Relaxed point defects in SiC2N4 (Pn-3m)

Each is one defect in a periodic cell, named by the atoms that it adds and removes. Nearby atoms may have rearranged, and its site needn't be the most stable one. Unless it was free, the lattice is the bulk crystal's, which may come from another functional.

One interstitial H atom (C16HN32Si8, charge +1), loosely relaxed in r2SCAN:
57
Lattice="6.6413 -6.6413 -6.6413 6.6413 6.6413 -6.6413 6.6413 -6.6413 6.6413" pbc="T T T"
C 13.215 -3.385 -9.893
N 12.479 -2.757 -9.168
N 10.538 -0.77 -9.192
Si 11.624 -1.637 -8.24
N 12.671 -0.602 -7.425
H 8.558 -5.561 -7.292
N 10.733 -2.506 -7.071
N 7.87 -5.742 -6.555
C 16.577 -3.34 -6.599
C 9.984 3.285 -6.616
C 10.088 -3.168 -6.31
N 13.942 -6.017 -5.979
N 15.887 -4.047 -5.906
N 7.324 0.663 -5.924
N 9.256 2.642 -5.9
N 9.459 -3.831 -5.5
Si 14.889 -5.042 -4.983
Si 8.313 -4.928 -4.974
Si 8.272 1.655 -4.953
N 6.897 -4.264 -4.388
N 8.912 -6.121 -3.979
N 15.825 -5.999 -3.966
N 13.862 -4.077 -4.034
N 9.241 0.672 -3.966
N 7.295 2.618 -3.978
C 6.38 -3.509 -3.574
C 13.219 -9.922 -3.321
C 9.715 -6.723 -3.288
C 16.507 -6.7 -3.259
C 13.25 -3.349 -3.302
C 3.312 -0.004 -3.263
C 9.96 0.037 -3.245
N 5.828 -2.777 -2.803
N 12.503 -9.198 -2.673
N 10.472 -7.341 -2.593
N 12.628 -2.61 -2.564
N 4.015 -0.695 -2.565
N 10.692 -0.596 -2.509
Si 5.01 -1.759 -1.709
Si 11.538 -8.271 -1.646
Si 11.629 -1.656 -1.639
N 6.156 -0.896 -0.828
N 12.486 -7.231 -0.725
N 4.068 -2.698 -0.684
N 12.756 -0.62 -0.709
N 10.641 -9.28 -0.643
N 10.791 -2.481 -0.467
C 6.714 -6.568 -0.052
C 6.72 -0.132 -0.076
C 13.225 -6.607 -0.001
C 10.059 -3.215 0.167
N 7.416 -5.881 0.65
N 9.35 -3.928 0.822
Si 8.314 -4.938 1.71
N 9.223 -5.937 2.727
N 7.294 -4.012 2.678
C 6.941 -6.537 6.331

One interstitial H atom (C16HN32Si8, charge -1), loosely relaxed in r2SCAN:
57
Lattice="6.6413 -6.6413 -6.6413 6.6413 6.6413 -6.6413 6.6413 -6.6413 6.6413" pbc="T T T"
H 12.823 -0.456 -12.363
C 13.268 -3.35 -9.916
C 9.937 -0.02 -9.915
N 12.587 -2.653 -9.205
N 10.635 -0.706 -9.21
Si 11.664 -1.623 -8.237
N 12.68 -0.596 -7.368
N 10.755 -2.534 -7.177
C 16.581 -3.305 -6.593
C 9.977 3.294 -6.598
N 7.555 -5.715 -6.475
C 10.079 -3.215 -6.435
N 14.01 -6.009 -5.977
N 7.275 0.724 -5.986
N 15.892 -4.008 -5.895
N 9.273 2.608 -5.898
N 9.437 -3.862 -5.649
Si 8.259 -5.02 -5.16
Si 14.91 -5.011 -4.963
Si 8.272 1.623 -4.969
N 9.083 -6.112 -4.114
N 7.18 -4.175 -4.116
N 15.874 -5.978 -3.975
N 13.889 -4.09 -4.021
N 9.19 0.599 -4.027
N 7.306 2.589 -3.981
C 9.812 -6.762 -3.415
C 6.526 -3.449 -3.418
C 13.264 -9.97 -3.3
C 13.168 -3.427 -3.303
C 9.853 -0.121 -3.308
C 3.304 -0.01 -3.286
N 10.53 -7.441 -2.708
N 5.843 -2.732 -2.714
N 12.555 -9.297 -2.593
N 12.426 -2.801 -2.596
N 10.478 -0.866 -2.601
N 3.983 -0.714 -2.58
Si 11.549 -8.296 -1.693
Si 4.986 -1.727 -1.688
Si 11.717 -1.562 -1.635
N 12.825 -0.442 -1.157
N 12.487 -7.23 -0.78
N 6.043 -0.791 -0.764
N 10.627 -9.231 -0.636
N 4.052 -2.665 -0.645
N 10.89 -2.392 -0.371
C 13.204 -6.584 -0.055
C 6.754 -6.527 -0.061
C 6.697 -0.077 -0.044
C 13.272 0 -0.001
C 10.145 -3.139 0.211
N 7.482 -5.804 0.573
N 9.414 -3.875 0.839
Si 8.384 -4.897 1.678
N 9.279 -5.952 2.634
N 7.326 -3.988 2.617

One interstitial H atom (C16HN32Si8, atomic moments summing to 0.5 μB), loosely relaxed in r2SCAN:
57
Lattice="6.6413 -6.6413 -6.6413 6.6413 6.6413 -6.6413 6.6413 -6.6413 6.6413" pbc="T T T"
C 13.266 -3.332 -9.937
N 12.552 -2.665 -9.228
N 10.601 -0.721 -9.218
Si 11.675 -1.597 -8.27
N 12.71 -0.553 -7.453
H 8.224 -5.695 -7.363
N 10.788 -2.487 -7.144
C 16.552 -3.333 -6.605
C 9.995 3.25 -6.641
C 6.644 -6.598 -6.536
N 7.713 -5.779 -6.478
C 10.142 -3.198 -6.42
N 13.95 -6.007 -5.963
N 15.849 -4.031 -5.919
N 7.313 0.67 -5.922
N 9.282 2.584 -5.933
N 9.522 -3.9 -5.65
Si 8.347 -4.958 -5.073
Si 14.88 -5.023 -4.966
Si 8.294 1.635 -4.954
N 7.06 -4.166 -4.33
N 8.996 -6.083 -4.004
N 15.838 -5.982 -3.971
N 13.842 -4.088 -4.036
N 9.233 0.643 -3.975
N 7.331 2.633 -4.002
C 6.484 -3.449 -3.543
C 13.216 -9.927 -3.294
C 9.758 -6.703 -3.299
C 16.547 -6.668 -3.278
C 13.201 -3.375 -3.3
C 3.313 -0.011 -3.243
C 9.947 -0.006 -3.249
N 5.87 -2.742 -2.786
N 12.497 -9.205 -2.648
N 10.487 -7.338 -2.58
N 12.544 -2.675 -2.573
N 4.022 -0.712 -2.562
N 10.651 -0.66 -2.522
Si 5.022 -1.761 -1.702
Si 11.529 -8.27 -1.638
Si 11.683 -1.609 -1.584
N 6.117 -0.875 -0.78
N 12.781 -0.603 -0.826
N 12.483 -7.249 -0.702
N 4.074 -2.725 -0.704
N 10.621 -9.274 -0.644
N 10.746 -2.524 -0.513
C 6.738 -6.536 -0.051
C 13.22 -6.612 0.011
C 6.705 -0.115 -0.047
C 10.045 -3.225 0.171
N 7.422 -5.868 0.684
N 9.351 -3.921 0.874
Si 8.328 -4.927 1.743
N 9.232 -5.94 2.747
N 7.292 -4.008 2.701

One interstitial Li atom (C16LiN32Si8, charge +1), loosely relaxed in r2SCAN:
57
Lattice="6.6413 -6.6413 -6.6413 6.6413 6.6413 -6.6413 6.6413 -6.6413 6.6413" pbc="T T T"
N 12.57 -2.359 -9.556
N 10.524 -0.479 -9.488
Si 11.607 -1.397 -8.565
N 12.541 -0.391 -7.592
N 10.67 -2.418 -7.55
C 10.001 3.106 -6.865
C 10.284 -3.227 -6.755
C 6.978 -6.552 -6.551
C 16.271 -3.41 -6.53
C 6.602 -0.189 -6.431
N 9.289 2.495 -6.107
N 7.857 -5.957 -5.963
N 15.366 -3.975 -5.95
N 13.309 -5.903 -5.901
N 9.967 -4.076 -5.923
N 7.323 0.556 -5.814
Si 8.817 -4.971 -4.999
Li 11.622 -5.004 -4.989
Si 14.441 -4.99 -4.985
Si 8.314 1.663 -4.998
N 7.343 2.766 -4.159
N 9.938 -5.898 -4.072
N 13.293 -4.105 -4.058
N 15.374 -5.982 -4.008
N 7.893 -3.97 -4.018
N 9.279 0.823 -3.888
C 6.635 3.514 -3.53
C 16.277 -6.548 -3.427
C 6.992 -3.403 -3.433
C 10.235 -6.73 -3.215
C 12.962 -3.257 -3.232
C 9.986 0.213 -3.124
N 4.054 -0.976 -2.942
N 6.114 -2.826 -2.844
N 12.51 -9.541 -2.381
N 10.599 -7.524 -2.395
N 12.555 -2.451 -2.447
N 10.696 -0.381 -2.342
Si 5.021 -1.915 -1.935
Si 11.568 -8.543 -1.406
Si 11.658 -1.409 -1.418
N 4.074 -2.941 -1.002
N 5.92 -0.894 -0.89
N 10.518 -9.482 -0.472
N 12.762 -0.512 -0.506
N 12.521 -7.591 -0.396
N 10.708 -2.338 -0.391
C 6.612 -6.426 -0.181
C 6.33 -0.098 -0.094
C 9.992 -3.106 0.214
N 7.322 -5.805 0.572
N 9.279 -3.857 0.833
Si 8.3 -4.963 1.666
N 9.265 -6.069 2.513
N 7.321 -4.133 2.77
C 9.979 -6.835 3.114
C 6.596 -3.511 3.509

One interstitial Li atom (C16LiN32Si8, charge -1), loosely relaxed in r2SCAN:
57
Lattice="6.6413 -6.6413 -6.6413 6.6413 6.6413 -6.6413 6.6413 -6.6413 6.6413" pbc="T T T"
N 12.564 -2.583 -9.35
N 10.537 -0.714 -9.394
Si 11.562 -1.592 -8.425
N 12.498 -0.569 -7.464
N 10.616 -2.578 -7.397
C 9.972 3.173 -6.837
C 10.147 -3.394 -6.654
C 16.481 -3.546 -6.649
C 6.595 -0.112 -6.555
C 6.665 -6.418 -6.533
N 15.662 -4.193 -6.059
N 9.254 2.556 -6.072
Li 11.377 -5.817 -6.009
N 7.342 -5.669 -5.86
N 9.736 -4.278 -5.91
N 7.313 0.615 -5.912
N 13.29 -5.793 -5.798
Si 14.584 -5.086 -5.046
Si 8.314 1.65 -5.025
Si 8.498 -4.908 -4.895
N 15.625 -6.131 -4.142
N 7.343 2.699 -4.114
N 9.32 -6.073 -3.98
N 7.804 -3.714 -3.959
N 9.292 0.734 -4.001
N 13.995 -3.934 -3.903
C 16.395 -6.733 -3.45
C 6.631 3.37 -3.408
C 6.989 -3.123 -3.259
C 9.998 0.083 -3.268
C 9.92 -6.774 -3.193
C 13.338 -3.209 -3.206
N 4.011 -0.949 -2.921
N 12.566 -9.319 -2.604
N 6.229 -2.51 -2.564
N 10.724 -0.563 -2.553
N 12.71 -2.459 -2.483
N 10.499 -7.492 -2.418
Si 5.009 -1.638 -1.683
Si 11.685 -1.518 -1.554
Si 11.567 -8.476 -1.536
N 4.033 -2.883 -0.977
N 10.691 -9.552 -0.607
N 10.73 -2.5 -0.574
N 5.48 -0.508 -0.582
N 12.609 -0.497 -0.558
N 12.513 -7.486 -0.547
C 6.582 -6.547 -0.118
C 6.717 -0.125 -0.132
C 9.996 -3.228 0.049
N 7.301 -5.871 0.577
N 9.286 -3.976 0.678
Si 8.306 -4.981 1.612
N 9.246 -6.026 2.524
N 7.34 -4.052 2.643
C 9.958 -6.799 3.136
C 6.63 -3.365 3.336

One interstitial Li atom (C16LiN32Si8, charge -3), loosely relaxed in r2SCAN:
57
Lattice="6.6413 -6.6413 -6.6413 6.6413 6.6413 -6.6413 6.6413 -6.6413 6.6413" pbc="T T T"
N 12.672 -1.89 -10.102
N 10.776 0.056 -9.972
Si 11.528 -1.209 -8.885
N 12.668 -0.093 -8.041
C 16.329 -3.296 -6.793
C 9.911 3.206 -6.786
C 6.837 -6.749 -6.384
C 6.781 -0.387 -6.443
N 15.247 -3.657 -6.323
N 13.37 -5.692 -6.144
N 9.249 2.468 -6.106
N 7.353 0.509 -5.852
N 7.679 -6.261 -5.69
Si 14.436 -4.671 -5.264
N 9.741 -4.435 -5.212
C 9.703 -3.155 -5.048
Si 8.196 1.684 -5.014
N 9.729 -1.983 -4.891
Li 11.545 -5.188 -4.784
Si 8.699 -5.549 -4.457
N 13.275 -3.78 -4.362
N 15.425 -5.545 -4.256
N 7.133 2.782 -4.35
C 6.6 3.786 -3.888
C 16.442 -6.072 -3.8
N 9.151 1.007 -3.787
N 9.452 -6.724 -3.549
C 10.806 -6.716 -3.529
N 7.535 -4.634 -3.529
C 12.916 -2.981 -3.517
C 6.789 -3.815 -3.086
C 9.903 0.363 -3.102
N 4.134 -1.027 -3.009
N 11.477 -7.572 -2.757
N 12.539 -2.205 -2.68
N 6.013 -2.999 -2.608
N 12.849 -9.922 -2.257
N 10.656 -0.178 -2.319
Si 5.011 -1.914 -1.866
Si 11.867 -8.627 -1.615
Si 11.599 -1.338 -1.548
N 5.939 -0.818 -0.95
N 3.92 -2.693 -0.848
N 10.599 -2.426 -0.725
N 10.709 -9.551 -0.644
C 6.694 -6.349 -0.484
N 12.632 -0.599 -0.475
N 12.837 -7.923 -0.353
C 6.347 0.058 -0.233
C 9.981 -3.23 -0.068
N 7.355 -5.95 0.473
N 9.352 -4.024 0.585
Si 8.393 -5.119 1.465
N 9.464 -6.212 2.222
N 7.593 -4.266 2.662
C 10.112 -6.925 2.945
C 6.887 -3.752 3.512

One interstitial Li atom (C16LiN32Si8, charge -2, atomic moments summing to 0.6 μB), loosely relaxed in r2SCAN:
57
Lattice="6.6413 -6.6413 -6.6413 6.6413 6.6413 -6.6413 6.6413 -6.6413 6.6413" pbc="T T T"
N 12.559 -2.476 -9.552
N 10.283 -0.963 -9.196
Si 11.482 -1.852 -8.356
N 12.401 -0.694 -7.462
N 10.968 -3.124 -7.411
C 13.12 0.001 -6.792
Li 11.624 -5.016 -6.683
C 9.901 -3.305 -6.636
C 6.705 -0.119 -6.601
C 16.608 -3.522 -6.46
C 6.636 -6.492 -6.448
N 9.357 2.618 -6.089
N 7.421 0.654 -6.009
N 13.471 -5.649 -5.931
N 9.776 -4.393 -5.88
N 15.885 -4.17 -5.751
N 7.341 -5.831 -5.729
Si 8.373 1.704 -5.081
Si 14.675 -5.097 -4.934
Si 8.551 -4.934 -4.886
N 7.363 2.717 -4.201
N 15.529 -6.248 -3.997
N 7.707 -3.757 -3.976
N 9.325 0.801 -4.014
N 13.974 -4.005 -3.799
N 9.215 -6.042 -3.747
C 6.632 3.423 -3.536
C 16.241 -6.916 -3.281
C 6.942 -3.11 -3.294
C 10.014 0.118 -3.293
C 9.906 -6.766 -3.08
C 13.317 -3.249 -3.133
N 3.981 -0.869 -2.936
N 12.552 -9.423 -2.564
N 6.203 -2.442 -2.606
N 10.716 -0.548 -2.571
N 10.562 -7.51 -2.376
N 12.694 -2.472 -2.436
Si 5.06 -1.496 -1.743
Si 11.613 -8.493 -1.508
Si 11.651 -1.507 -1.535
N 4.107 -2.641 -0.864
N 5.606 -0.24 -0.8
N 12.623 -7.527 -0.55
N 10.63 -2.49 -0.612
N 10.729 -9.52 -0.515
N 12.534 -0.508 -0.509
C 3.413 -3.317 -0.152
C 9.889 -3.236 -0.017
C 6.687 -0.118 -0.021
N 7.196 -5.913 0.509
N 9.16 -3.994 0.577
Si 8.205 -5.027 1.516
N 9.193 -6.067 2.392
N 7.261 -4.115 2.582
C 9.915 -6.772 3.069
C 6.591 -3.442 3.329

One interstitial Li atom (C16LiN32Si8, atomic moments summing to 0.5 μB), loosely relaxed in r2SCAN:
57
Lattice="6.6413 -6.6413 -6.6413 6.6413 6.6413 -6.6413 6.6413 -6.6413 6.6413" pbc="T T T"
N 10.554 -0.619 -9.466
N 12.544 -2.548 -9.431
Si 11.573 -1.531 -8.499
N 10.602 -2.496 -7.472
N 12.527 -0.524 -7.541
C 9.995 3.125 -6.889
C 16.369 -3.505 -6.668
C 10.123 -3.317 -6.741
C 6.598 -0.16 -6.533
C 6.674 -6.427 -6.443
N 15.523 -4.157 -6.11
N 9.266 2.53 -6.126
N 9.687 -4.2 -6.012
N 7.312 0.585 -5.907
Li 11.213 -5.887 -5.84
N 13.236 -5.792 -5.756
N 7.377 -5.727 -5.743
Si 8.31 1.653 -5.052
Si 14.54 -5.021 -5.013
Si 8.59 -4.917 -4.906
N 9.652 -6.06 -4.189
N 15.538 -6.104 -4.152
N 7.345 2.728 -4.168
N 9.282 0.769 -3.992
N 13.877 -3.914 -3.899
N 7.927 -3.837 -3.804
C 16.364 -6.673 -3.484
C 6.623 3.405 -3.476
C 10.096 -6.776 -3.301
C 7.104 -3.188 -3.176
C 13.263 -3.172 -3.174
C 9.983 0.134 -3.239
N 4.103 -0.972 -2.961
N 12.553 -9.446 -2.532
N 10.582 -7.497 -2.474
N 6.347 -2.515 -2.525
N 10.692 -0.492 -2.487
N 12.682 -2.411 -2.431
Si 5.031 -1.725 -1.74
Si 11.575 -8.517 -1.519
Si 11.658 -1.46 -1.496
N 4.075 -2.953 -1.038
N 10.579 -9.503 -0.605
N 5.436 -0.594 -0.558
N 12.523 -7.56 -0.505
N 10.683 -2.445 -0.535
N 12.587 -0.462 -0.482
C 6.608 -6.541 -0.155
C 6.505 -0.058 -0.051
C 9.976 -3.199 0.092
N 7.328 -5.905 0.575
N 9.272 -3.951 0.724
Si 8.32 -5.019 1.623
N 9.296 -6.077 2.498
N 7.347 -4.146 2.7
C 10.02 -6.835 3.105
C 6.629 -3.473 3.399

One interstitial Cu atom (C16CuN32Si8, charge +1), loosely relaxed in r2SCAN:
57
Lattice="6.6413 -6.6413 -6.6413 6.6413 6.6413 -6.6413 6.6413 -6.6413 6.6413" pbc="T T T"
N 12.563 -2.349 -9.561
N 10.524 -0.472 -9.495
Si 11.598 -1.393 -8.566
N 12.546 -0.381 -7.611
N 10.662 -2.411 -7.548
C 9.996 3.097 -6.856
C 10.288 -3.221 -6.748
C 6.991 -6.544 -6.554
C 16.266 -3.427 -6.532
C 6.6 -0.195 -6.438
N 9.283 2.49 -6.095
N 7.879 -5.957 -5.972
N 15.364 -3.998 -5.955
N 13.284 -5.909 -5.899
N 9.978 -4.072 -5.91
N 7.322 0.552 -5.824
Si 8.816 -4.971 -4.995
Cu 11.625 -4.987 -4.979
Si 14.429 -4.992 -4.981
Si 8.302 1.658 -4.995
N 7.335 2.764 -4.152
N 9.956 -5.892 -4.076
N 13.283 -4.084 -4.054
N 15.365 -5.982 -4.006
N 7.893 -3.975 -4.012
N 9.279 0.816 -3.898
C 6.628 3.519 -3.529
C 16.275 -6.545 -3.432
C 6.987 -3.409 -3.435
C 10.247 -6.734 -3.219
C 12.965 -3.233 -3.218
C 13.238 -10.152 -3.129
C 9.991 0.215 -3.13
N 6.102 -2.835 -2.854
N 4.059 -0.972 -2.948
N 12.511 -9.549 -2.37
N 10.597 -7.536 -2.4
N 12.574 -2.426 -2.425
N 10.704 -0.369 -2.343
Si 5.012 -1.924 -1.938
Si 11.561 -8.552 -1.402
Si 11.657 -1.394 -1.405
N 4.07 -2.954 -0.996
N 5.939 -0.913 -0.903
N 10.51 -9.493 -0.47
N 12.765 -0.494 -0.502
N 12.517 -7.6 -0.397
N 10.714 -2.335 -0.377
C 6.618 -6.424 -0.194
C 6.326 -0.111 -0.101
C 9.998 -3.111 0.218
N 7.33 -5.808 0.562
N 9.283 -3.867 0.83
Si 8.297 -4.963 1.665
N 9.269 -6.062 2.509
N 7.321 -4.127 2.768
C 9.984 -6.829 3.108

One interstitial Cu atom (C16CuN32Si8, charge +3), loosely relaxed in r2SCAN:
57
Lattice="6.6413 -6.6413 -6.6413 6.6413 6.6413 -6.6413 6.6413 -6.6413 6.6413" pbc="T T T"
N 12.595 -2.351 -9.598
N 10.482 -0.546 -9.519
Si 11.597 -1.432 -8.612
N 10.691 -2.539 -7.623
N 12.496 -0.412 -7.621
C 10.318 -3.338 -6.825
C 10.05 3.138 -6.839
C 7.003 -6.616 -6.495
C 16.23 -3.34 -6.478
C 6.67 -0.188 -6.432
N 9.355 2.518 -6.068
N 13.225 -5.774 -5.972
N 10.023 -4.202 -5.974
N 7.897 -6.056 -5.893
N 15.338 -3.904 -5.875
N 7.409 0.562 -5.845
Si 8.802 -4.981 -4.99
Cu 11.628 -4.982 -4.982
Si 14.437 -4.986 -4.981
Si 8.377 1.657 -4.986
N 15.362 -6.054 -4.089
N 7.888 -3.902 -4.101
N 7.395 2.746 -4.135
N 10.02 -5.765 -4.003
N 13.224 -4.198 -3.992
N 9.362 0.802 -3.906
C 16.254 -6.615 -3.483
C 6.996 -3.343 -3.492
C 6.675 3.509 -3.541
C 13.182 -10.148 -3.119
C 10.309 -6.622 -3.145
C 12.937 -3.341 -3.133
C 10.062 0.185 -3.14
N 4.021 -0.957 -2.962
N 6.128 -2.773 -2.882
N 10.77 -0.42 -2.365
N 12.473 -9.55 -2.339
N 10.677 -7.416 -2.339
N 12.573 -2.546 -2.327
Si 5.012 -1.888 -1.978
Si 11.656 -1.433 -1.355
Si 11.577 -8.527 -1.347
N 4.109 -2.897 -0.978
N 5.927 -0.784 -0.995
N 12.775 -0.548 -0.458
N 10.455 -9.403 -0.441
N 12.575 -7.601 -0.368
N 10.655 -2.356 -0.374
C 6.551 -6.444 -0.197
C 6.294 0.011 -0.189
C 9.922 -3.121 0.217
N 7.241 -5.822 0.574
N 9.186 -3.864 0.819
Si 8.217 -4.97 1.662
N 9.213 -6.062 2.497
N 7.244 -4.119 2.755
C 9.937 -6.819 3.095

One interstitial Cu atom (C16CuN32Si8, charge -1), loosely relaxed in r2SCAN:
57
Lattice="6.6413 -6.6413 -6.6413 6.6413 6.6413 -6.6413 6.6413 -6.6413 6.6413" pbc="T T T"
C 10.181 -0.019 -9.932
C 13.311 -3.461 -9.817
N 10.841 -0.724 -9.208
N 12.621 -2.825 -9.059
Si 11.633 -1.793 -8.162
N 10.491 -2.69 -7.327
N 12.562 -0.907 -7.068
C 13.529 -6.581 -6.663
C 9.79 -3.409 -6.644
C 13.268 -0.158 -6.437
N 7.301 0.912 -6.145
N 6.975 -5.857 -5.968
N 14.272 -5.893 -6.003
N 9.067 -4.114 -5.993
N 16.227 -3.949 -5.906
N 9.321 2.757 -5.836
Si 15.239 -4.942 -4.996
Si 8.294 1.679 -5.039
Si 8.089 -5.053 -4.934
Cu 11.529 -5.847 -4.321
N 9.228 0.532 -4.215
N 7.142 -3.908 -4.076
N 16.178 -5.95 -4.024
N 14.24 -4.005 -4.013
N 8.808 -6.11 -3.919
N 7.351 2.509 -3.912
C 13.258 -9.716 -3.536
C 9.962 -6.538 -3.496
C 9.921 -0.182 -3.532
C 13.497 -3.315 -3.356
C 6.46 -3.249 -3.34
C 3.322 0.211 -3.142
N 12.567 -8.948 -2.92
N 10.61 -0.925 -2.875
N 12.787 -2.605 -2.686
N 5.751 -2.577 -2.617
N 10.178 -7.412 -2.544
N 4.028 -0.436 -2.406
Si 11.514 -8.1 -1.855
Si 11.612 -1.769 -1.807
Si 5.017 -1.512 -1.559
N 12.545 -7.035 -0.982
N 10.675 -2.874 -0.943
N 11.005 -9.272 -0.709
N 12.347 -0.706 -0.741
N 6.187 -0.636 -0.714
N 4.069 -2.374 -0.467
C 13.24 -6.401 -0.233
C 9.973 -3.508 -0.192
C 10.277 -9.919 -0.003
C 13.003 0.03 -0.032
C 3.371 -3.135 0.159
N 9.276 -4.163 0.543
N 7.315 -6.075 0.882
Si 8.283 -4.942 1.671
N 7.323 -3.818 2.455
N 9.257 -5.756 2.79

One interstitial Cu atom (C16CuN32Si8, charge -3), loosely relaxed in r2SCAN:
57
Lattice="6.6413 -6.6413 -6.6413 6.6413 6.6413 -6.6413 6.6413 -6.6413 6.6413" pbc="T T T"
C 13.288 -3.314 -9.947
N 12.576 -2.609 -9.231
N 10.608 -0.674 -9.211
Si 11.587 -1.701 -8.243
N 10.609 -2.639 -7.26
N 12.555 -0.674 -7.266
C 9.925 -3.404 -6.58
C 6.955 0.224 -6.648
C 9.804 3.141 -6.463
N 6.881 -5.426 -6.448
N 7.574 1.158 -6.21
N 14.01 -6.037 -6.086
N 15.965 -4.065 -6.035
N 9.252 -4.131 -5.91
N 8.989 3.874 -5.647
Cu 8.687 -7.57 -5.343
Si 8.606 2.23 -5.266
Si 14.929 -5.03 -5.092
Si 8.35 -5.385 -5.008
N 13.907 -4.019 -4.19
N 9.551 1.158 -4.232
N 15.868 -5.974 -4.038
N 7.307 -4.407 -3.963
N 7.315 2.591 -3.977
C 9.993 0.225 -3.615
N 9.792 -5.425 -3.54
C 13.174 -3.323 -3.514
C 16.567 -6.642 -3.303
C 6.66 -3.625 -3.314
C 3.396 -0.176 -3.308
C 13.5 -9.962 -3.187
N 10.436 -0.739 -3
C 10.386 -6.283 -2.949
N 12.451 -2.623 -2.849
N 6.01 -2.819 -2.662
N 4.009 -0.946 -2.614
N 12.837 -9.262 -2.462
N 10.984 -7.196 -2.356
Si 11.442 -1.576 -1.927
Si 4.933 -2.04 -1.591
Si 11.91 -8.217 -1.457
N 12.339 -0.555 -1
N 10.474 -2.604 -0.935
N 4.042 -3.085 -0.702
N 5.954 -0.944 -0.666
N 10.918 -9.246 -0.49
N 12.979 -7.383 -0.444
C 9.926 -3.335 -0.146
C 6.649 -0.176 -0.054
C 10.128 -9.977 0.058
C 6.647 -6.641 0.057
N 9.375 -4.065 0.658
N 7.382 -5.974 0.755
Si 8.433 -5.029 1.696
N 9.426 -6.035 2.618
N 7.532 -4.016 2.718
C 6.291 -6.283 6.24

One interstitial Cu atom (C16CuN32Si8, charge -2, atomic moments summing to 0.6 μB), loosely relaxed in r2SCAN:
57
Lattice="6.6413 -6.6413 -6.6413 6.6413 6.6413 -6.6413 6.6413 -6.6413 6.6413" pbc="T T T"
C 13.158 -3.126 -9.813
N 12.436 -2.485 -9.087
N 10.405 -0.636 -9.004
Si 11.393 -1.641 -8.049
N 10.473 -2.671 -7.126
N 12.344 -0.634 -7.06
C 6.924 0.248 -6.557
C 9.862 -3.551 -6.517
N 6.938 -5.627 -6.408
C 13.147 0.03 -6.45
N 14.147 -5.991 -6.171
N 7.491 1.212 -6.092
N 9.267 -4.395 -5.922
N 16.066 -4.032 -5.916
N 9.097 3.553 -5.754
Cu 8.675 -7.833 -5.33
Si 14.961 -4.999 -5.078
Si 8.356 -5.635 -5.009
Si 8.345 2.214 -5.005
N 13.856 -4.012 -4.264
N 9.428 1.206 -4.154
N 15.798 -5.956 -3.957
N 7.301 -4.655 -3.958
N 7.223 2.84 -3.882
N 9.751 -5.624 -3.591
C 13.109 -3.319 -3.607
C 9.898 0.245 -3.585
C 3.598 -0.096 -3.537
C 6.696 -3.816 -3.351
C 16.435 -6.614 -3.166
C 13.591 -9.956 -3.125
C 10.391 -6.414 -2.959
N 12.36 -2.622 -2.969
N 4.348 -0.835 -2.952
N 10.378 -0.719 -3.033
N 6.06 -2.981 -2.714
N 12.955 -9.26 -2.374
N 11.043 -7.247 -2.315
Si 11.396 -1.607 -1.99
Si 5.173 -1.859 -1.831
Si 11.973 -8.249 -1.409
N 12.301 -0.604 -1.061
N 10.398 -2.62 -1.043
N 6.293 -0.835 -1.007
N 4.069 -2.413 -0.726
N 11.027 -9.261 -0.41
N 13.014 -7.361 -0.39
C 12.946 0.227 -0.407
C 6.879 -0.096 -0.258
C 9.834 -3.327 -0.244
C 3.392 -3.237 -0.048
C 10.227 -9.968 0.151
N 9.258 -4.032 0.557
N 7.296 -5.952 0.828
Si 8.419 -4.996 1.664
N 9.511 -5.99 2.48
N 7.606 -4.007 2.767

One interstitial Cu atom (C16CuN32Si8, atomic moments summing to 0.5 μB), loosely relaxed in r2SCAN:
57
Lattice="6.6413 -6.6413 -6.6413 6.6413 6.6413 -6.6413 6.6413 -6.6413 6.6413" pbc="T T T"
C 13.21 0.045 -13.178
C 13.296 -3.296 -9.959
N 12.566 -2.663 -9.239
N 10.539 -0.825 -9.218
Si 11.524 -1.785 -8.209
N 10.657 -2.824 -7.27
N 12.495 -0.743 -7.278
C 13.052 -6.566 -6.664
Cu 10.715 -5.801 -6.676
C 16.623 -3.436 -6.626
C 6.652 0.003 -6.614
C 13.198 0.002 -6.645
C 9.797 -3.282 -6.48
N 13.962 -6.099 -6.048
N 9.531 -4.494 -6.007
N 15.893 -4.156 -5.984
N 9.307 2.665 -6.023
N 7.358 0.719 -5.947
N 7.097 -5.855 -5.74
Si 14.915 -5.102 -5.002
Si 8.342 1.712 -5.002
Si 8.302 -4.979 -4.917
N 13.849 -4.152 -4.11
N 7.544 -3.672 -4.12
N 15.797 -6.129 -4.036
N 9.34 0.758 -4.031
N 7.395 2.718 -4.044
N 8.982 -6.004 -3.744
C 13.26 -3.385 -3.378
C 13.274 -9.939 -3.329
C 16.496 -6.797 -3.302
C 6.925 -3.025 -3.311
C 10.035 0.046 -3.347
C 9.775 -6.678 -3.129
N 3.975 -0.944 -2.922
N 12.556 -9.224 -2.671
N 12.671 -2.624 -2.653
N 10.735 -0.657 -2.658
N 10.541 -7.361 -2.491
N 6.356 -2.318 -2.495
Si 4.979 -1.66 -1.783
Si 11.686 -1.643 -1.679
Si 11.607 -8.323 -1.609
N 4.153 -2.83 -0.904
N 10.695 -2.627 -0.737
N 12.663 -0.693 -0.682
N 5.434 -0.387 -0.654
N 10.72 -9.371 -0.623
N 12.58 -7.35 -0.639
C 3.403 -3.394 -0.135
C 9.975 -3.303 -0.042
N 7.259 -5.879 0.626
N 9.254 -3.979 0.651
Si 8.267 -4.963 1.604
N 9.238 -5.993 2.535
N 7.349 -4.004 2.645
C 9.929 -6.773 3.136
